Relaxed structures from a DFT study of the Ti-terminated C49 TiSi2(010) / 4 atomic planes of hcp Ru(0001) / Ti-terminated C49 TiSi2(010) junction

They can include metastable forms and reference structures, such as a clean host or a free molecule. Learned potentials proposed many of the starting structures, and made any amorphous part.

One of the parted halves (Si36Ti24), relaxed in r2SCAN with the first 24 atoms held:
60
Lattice="7.9734 0 0 -2.9546 9.4861 0 0 0 43" pbc="T T F"
Ti 6.894 0.057 33.281
Ti 3.744 1.638 33.281
Ti 0.593 3.219 33.281
Ti 5.417 4.8 33.281
Ti 2.266 6.381 33.281
Ti -0.884 7.962 33.281
Si 1.332 0.847 33.888
Si 6.155 2.428 33.888
Si 3.005 4.009 33.888
Si -0.145 5.59 33.888
Si 4.678 7.171 33.888
Si 1.528 8.752 33.888
Si 5.319 0.847 35.461
Si 2.168 2.428 35.461
Si -0.982 4.009 35.461
Si 3.841 5.59 35.461
Si 0.691 7.171 35.461
Si -2.459 8.752 35.461
Ti 2.907 0.057 36.068
Ti -0.243 1.638 36.068
Ti 4.58 3.219 36.068
Ti 1.43 4.8 36.068
Ti -1.72 6.381 36.068
Ti 3.103 7.962 36.068
Ti 5.32 0.849 26.685
Ti 2.168 2.427 26.684
Ti -0.982 4.009 26.684
Ti 3.841 5.591 26.685
Ti 0.69 7.169 26.686
Ti -2.459 8.753 26.685
Si 2.907 0.056 26.849
Si -0.243 1.638 26.824
Si 4.58 3.219 26.848
Si 1.429 4.799 26.842
Si -1.721 6.381 26.83
Si 3.102 7.962 26.854
Si 6.896 0.062 28.587
Si 3.744 1.638 28.59
Si 0.592 3.215 28.585
Si 5.417 4.804 28.587
Si 2.265 6.379 28.591
Si -0.885 7.958 28.588
Ti 1.333 0.846 29.299
Ti 6.154 2.43 29.299
Ti 3.005 4.009 29.298
Ti -0.145 5.588 29.299
Ti 4.676 7.173 29.298
Ti 1.528 8.752 29.298
Si 2.907 0.056 31.296
Si 5.319 0.848 31.259
Si -0.243 1.638 31.296
Si 2.168 2.428 31.26
Si 4.58 3.219 31.296
Si -0.982 4.009 31.26
Si 1.43 4.799 31.296
Si 3.841 5.59 31.259
Si -1.721 6.381 31.296
Si 0.691 7.171 31.26
Si 3.103 7.962 31.296
Si -2.459 8.752 31.26

One of the parted halves (Si36Ti24, net moment 2.1 μB), relaxed in r2SCAN with the first 24 atoms held:
60
Lattice="7.9734 0 0 -2.9546 9.4861 0 0 0 43" pbc="T T F"
Ti 6.894 0.057 33.281
Ti 3.744 1.638 33.281
Ti 0.593 3.219 33.281
Ti 5.417 4.8 33.281
Ti 2.266 6.381 33.281
Ti -0.884 7.962 33.281
Si 1.332 0.847 33.888
Si 6.155 2.428 33.888
Si 3.005 4.009 33.888
Si -0.145 5.59 33.888
Si 4.678 7.171 33.888
Si 1.528 8.752 33.888
Si 5.319 0.847 35.461
Si 2.168 2.428 35.461
Si -0.982 4.009 35.461
Si 3.841 5.59 35.461
Si 0.691 7.171 35.461
Si -2.459 8.752 35.461
Ti 2.907 0.057 36.068
Ti -0.243 1.638 36.068
Ti 4.58 3.219 36.068
Ti 1.43 4.8 36.068
Ti -1.72 6.381 36.068
Ti 3.103 7.962 36.068
Ti 5.319 0.847 26.693
Ti 2.168 2.428 26.693
Ti -0.982 4.009 26.693
Ti 3.841 5.59 26.693
Ti 0.691 7.171 26.693
Ti -2.459 8.752 26.693
Si 2.907 0.057 26.943
Si -0.243 1.638 26.943
Si 4.58 3.219 26.944
Si 1.43 4.8 26.944
Si -1.721 6.381 26.943
Si 3.103 7.962 26.944
Si 6.894 0.057 28.626
Si 3.743 1.638 28.626
Si 0.593 3.218 28.626
Si 5.416 4.8 28.626
Si 2.266 6.381 28.626
Si -0.884 7.962 28.626
Ti 1.332 0.847 29.306
Ti 6.155 2.428 29.307
Ti 3.005 4.009 29.306
Ti -0.145 5.59 29.306
Ti 4.678 7.171 29.306
Ti 1.528 8.752 29.306
Si 2.907 0.057 31.298
Si 5.319 0.847 31.267
Si -0.243 1.638 31.298
Si 2.168 2.428 31.267
Si 4.58 3.219 31.298
Si -0.982 4.009 31.267
Si 1.43 4.8 31.298
Si 3.841 5.59 31.267
Si -1.72 6.381 31.298
Si 0.691 7.171 31.267
Si 3.103 7.962 31.298
Si -2.459 8.752 31.267
